Relaxed structures: Fm-3m SrF2(110) on Pnma SrHfO3(001)

2 cells of SrF2(110) on 1 of SrHfO3(001), with [001] along [100]; the film is strained by +0.1% and −0.2% in the plane and +0.1% along its normal. The learned potential PET-MAD placed the film on the substrate, for up to three pairs of terminations. DFT then relaxed up to 6 Å on each side of the interface, with the rest of the substrate held and the rest of the film rigid, and the same atoms of each slab alone.

The interface (36 F, 14 Hf, 42 O and 32 Sr atoms), relaxed in r2SCAN+rVV10:
124
Lattice="5.779 0 0 0 8.1463 0 0 0 51.2" pbc="T T F"
O 1.903 0.051 6.735
O 1.902 4.026 6.735
O 5.577 6.112 7.265
Sr 3.018 6.114 7.441
Sr 3.037 2.041 7.597
O 5.605 2.039 7.684
Hf 0.235 4.12 7.696
Hf 0.235 8.103 7.695
O 4.115 4.258 8.852
O 4.116 7.964 8.852
O 1.126 4.311 9.424
O 1.126 7.907 9.422
O 2.74 2.038 10.125
Hf 2.921 0.008 10.498
Hf 2.921 4.067 10.498
Sr 5.608 6.111 10.543
Sr 0.147 2.038 10.556
O 2.985 6.111 10.887
O 4.516 0.291 11.786
O 4.516 3.782 11.786
O 1.627 0.291 12.15
O 1.627 3.782 12.15
O 0.079 6.11 13.016
Hf 0 0 13.408
Sr 3.031 2.037 13.379
Hf 0 4.073 13.408
Sr 2.748 6.11 13.438
O 5.7 2.037 13.801
O 4.152 4.364 14.667
O 4.152 7.855 14.667
O 1.263 4.364 15.031
O 1.263 7.855 15.031
O 2.81 2.037 15.896
Hf 2.889 0 16.289
Sr 0.141 2.037 16.319
Hf 2.889 4.073 16.289
Sr 5.638 6.11 16.259
O 2.969 6.11 16.682
O 4.516 0.291 17.548
O 4.516 3.782 17.548
O 1.627 0.291 17.911
O 1.627 3.782 17.911
O 0.079 6.11 18.777
Sr 3.031 2.037 19.14
Hf 0 0 19.17
Hf 0 4.073 19.17
Sr 2.748 6.11 19.2
O 5.7 2.037 19.563
O 4.152 4.364 20.428
O 4.152 7.855 20.428
O 1.276 4.362 20.805
O 1.276 7.857 20.805
O 2.787 2.037 21.655
Sr 0.206 2.037 22.003
Sr 5.618 6.11 21.984
Hf 2.894 0.003 22.084
Hf 2.894 4.07 22.084
O 3.009 6.11 22.499
O 4.659 0.298 23.154
O 4.659 3.775 23.154
O 1.717 0.273 23.766
O 1.717 3.8 23.766
O 0.109 6.11 24.539
Hf 5.681 0.022 24.821
Hf 5.681 4.051 24.821
Sr 2.667 6.11 25.085
Sr 2.784 2.037 25.252
O 0.131 2.037 25.41
O 4.005 4.19 25.924
O 4.005 8.031 25.924
F 1.024 4.465 26.72
F 1.024 7.755 26.721
Sr 4.832 0.049 28.042
Sr 4.831 4.032 28.043
F 3.488 2.041 28.222
F 3.9 6.114 28.548
F 0.68 0.032 30.037
F 0.68 4.051 30.037
Sr 2.18 2.041 30.232
Sr 2.181 6.115 30.164
F 3.524 0.04 30.288
F 3.524 4.043 30.288
F 0.71 2.042 32.202
F 3.618 2.042 32.239
Sr 5.053 4.085 32.191
F 0.725 6.115 32.175
F 3.603 6.115 32.209
Sr 5.053 8.145 32.191
F 0.722 0.005 34.239
F 3.611 0.005 34.239
Sr 2.167 2.042 34.239
F 0.722 4.078 34.239
F 3.611 4.078 34.239
Sr 2.167 6.115 34.239
Sr 5.056 0.005 36.283
F 0.722 2.042 36.283
F 3.611 2.042 36.283
Sr 5.056 4.078 36.283
F 0.722 6.115 36.283
F 3.611 6.115 36.283
F 0.722 0.005 38.327
F 3.611 0.005 38.327
Sr 2.167 2.042 38.327
F 0.722 4.078 38.327
F 3.611 4.078 38.327
Sr 2.167 6.115 38.327
Sr 5.057 0.006 40.349
Sr 5.057 4.079 40.349
F 0.73 2.041 40.384
F 3.608 2.041 40.385
F 0.73 6.114 40.384
F 3.608 6.114 40.385
F 0.723 0.003 42.387
F 3.609 0.003 42.387
F 0.723 4.076 42.387
F 3.609 4.076 42.387
Sr 2.167 2.039 42.475
Sr 2.167 6.112 42.475
Sr 5.056 0.001 44.298
Sr 5.056 4.074 44.298
F 0.636 2.038 44.431
F 3.701 2.037 44.432
F 0.636 6.111 44.431
F 3.701 6.11 44.432

The strained slab of Fm-3m SrF2(110) alone (36 F and 18 Sr atoms), relaxed in r2SCAN+rVV10:
54
Lattice="5.779 0 0 0 8.1463 0 0 0 30.24" pbc="T T F"
F 0.641 2.039 6.975
F 3.706 2.041 6.974
F 0.645 6.114 6.968
F 3.708 6.113 6.975
Sr 5.062 0.004 7.11
Sr 5.065 4.078 7.107
Sr 2.174 2.043 8.927
Sr 2.175 6.115 8.927
F 0.732 0.004 9.018
F 3.616 0.007 9.019
F 0.733 4.08 9.017
F 3.618 4.079 9.017
F 0.734 2.044 11.025
F 3.614 2.043 11.025
F 0.734 6.116 11.025
F 3.614 6.116 11.025
Sr 5.064 0.007 11.059
Sr 5.064 4.081 11.058
F 0.729 0.008 13.079
F 3.619 0.008 13.079
Sr 2.174 2.045 13.079
F 0.729 4.081 13.079
F 3.619 4.081 13.079
Sr 2.174 6.118 13.079
Sr 5.064 0.008 15.123
F 0.729 2.045 15.123
F 3.619 2.045 15.123
Sr 5.064 4.081 15.123
F 0.729 6.118 15.123
F 3.619 6.118 15.123
F 0.729 0.008 17.167
F 3.619 0.008 17.167
Sr 2.174 2.045 17.167
F 0.729 4.081 17.167
F 3.619 4.081 17.167
Sr 2.174 6.118 17.167
Sr 5.064 0.009 19.188
F 0.737 2.044 19.224
F 3.615 2.043 19.224
Sr 5.064 4.082 19.188
F 0.737 6.117 19.224
F 3.615 6.116 19.224
F 0.73 0.005 21.227
F 3.616 0.006 21.227
F 0.73 4.078 21.227
F 3.616 4.079 21.227
Sr 2.174 2.042 21.315
Sr 2.174 6.115 21.315
Sr 5.063 0.004 23.138
Sr 5.063 4.077 23.138
F 0.643 2.041 23.271
F 3.708 2.04 23.272
F 0.643 6.114 23.271
F 3.708 6.113 23.272

The interface (36 F, 14 Hf, 42 O and 32 Sr atoms), relaxed in r2SCAN+rVV10:
124
Lattice="5.779 0 0 0 8.1463 0 0 0 51.2" pbc="T T F"
O 3.834 0.053 6.631
O 1.865 3.99 6.743
O 0.08 6.12 7.33
Sr 2.809 6.144 7.56
Sr 2.91 2.06 7.66
Hf 0.217 4.112 7.747
Hf 5.471 8.093 7.665
O 5.69 2.034 7.824
O 4.085 4.314 8.85
O 1.469 7.964 9.052
O 4.405 7.778 9.247
O 1.128 4.251 9.473
O 2.846 2.035 10.193
Hf 2.866 0.001 10.565
Sr 0.105 2.029 10.561
Hf 2.93 4.072 10.553
Sr 5.72 6.144 10.575
O 2.874 6.103 10.956
O 4.516 0.291 11.835
O 4.516 3.782 11.835
O 1.627 0.291 12.198
O 1.627 3.782 12.198
O 0.079 6.11 13.064
Sr 3.031 2.037 13.427
Hf 0 0 13.457
Hf 0 4.073 13.457
Sr 2.748 6.11 13.487
O 5.7 2.037 13.85
O 4.152 4.364 14.715
O 4.152 7.855 14.715
O 1.263 4.364 15.079
O 1.263 7.855 15.079
O 2.81 2.037 15.945
Hf 2.889 0 16.338
Hf 2.889 4.073 16.338
Sr 5.638 6.11 16.308
Sr 0.141 2.037 16.367
O 2.969 6.11 16.73
O 4.516 0.291 17.596
O 4.516 3.782 17.596
O 1.627 0.291 17.96
O 1.627 3.782 17.96
O 0.079 6.11 18.826
Hf 0 0 19.218
Sr 3.031 2.037 19.188
Hf 0 4.073 19.218
Sr 2.748 6.11 19.248
O 5.7 2.037 19.611
O 4.152 4.364 20.477
O 4.152 7.855 20.477
O 1.313 7.791 20.755
O 1.248 4.358 20.855
O 2.813 2.041 21.744
Sr 0.067 2.085 22.138
Hf 2.867 4.084 22.107
Sr 5.668 6.077 22.126
Hf 2.894 8.128 22.064
O 2.982 6.115 22.476
O 4.542 3.838 23.319
O 1.304 0.233 23.374
O 4.247 0.302 23.617
O 1.603 3.916 23.764
O 5.532 6.162 24.752
Hf 0.194 0.024 24.923
Sr 2.898 2.025 24.921
Sr 2.83 5.95 24.986
Hf 5.594 4.046 25.075
O 0.023 2.015 25.253
O 3.892 4.016 26.052
O 1.838 7.973 26.059
F 1.153 4.634 26.592
F 4.034 1.779 28.192
Sr 2.757 3.852 28.22
Sr 2.501 0.003 28.35
F 3.717 6.081 28.432
F 1.261 2.001 28.498
Sr 5.404 1.944 30.22
F 1.072 4.195 30.188
F 0.987 7.893 30.231
F 3.965 3.918 30.364
Sr 5.224 6.009 30.378
F 3.923 8.102 30.413
F 0.973 1.947 32.292
Sr 2.402 3.976 32.322
F 3.859 1.954 32.358
F 0.939 6.024 32.372
F 3.821 6.01 32.357
Sr 2.408 8.066 32.353
Sr 5.288 1.947 34.378
F 0.953 3.984 34.378
F 3.843 3.984 34.378
Sr 5.288 6.02 34.378
F 0.953 8.057 34.378
F 3.843 8.057 34.378
F 0.953 1.947 36.422
F 3.843 1.947 36.422
Sr 2.398 3.984 36.422
F 0.953 6.02 36.422
F 3.843 6.02 36.422
Sr 2.398 8.057 36.422
Sr 5.288 1.947 38.466
F 0.953 3.984 38.466
F 3.843 3.984 38.466
Sr 5.288 6.02 38.466
F 0.953 8.057 38.466
F 3.843 8.057 38.466
F 0.95 1.946 40.523
F 3.851 1.946 40.523
Sr 2.399 3.985 40.487
F 0.95 6.019 40.523
F 3.851 6.019 40.523
Sr 2.399 8.058 40.487
F 0.951 3.982 42.526
F 3.844 3.981 42.526
F 0.951 8.055 42.526
F 3.844 8.054 42.526
Sr 5.287 1.945 42.614
Sr 5.287 6.018 42.614
Sr 2.398 3.979 44.437
Sr 2.398 8.053 44.437
F 1.043 1.943 44.571
F 3.757 1.943 44.57
F 1.043 6.016 44.571
F 3.757 6.016 44.57
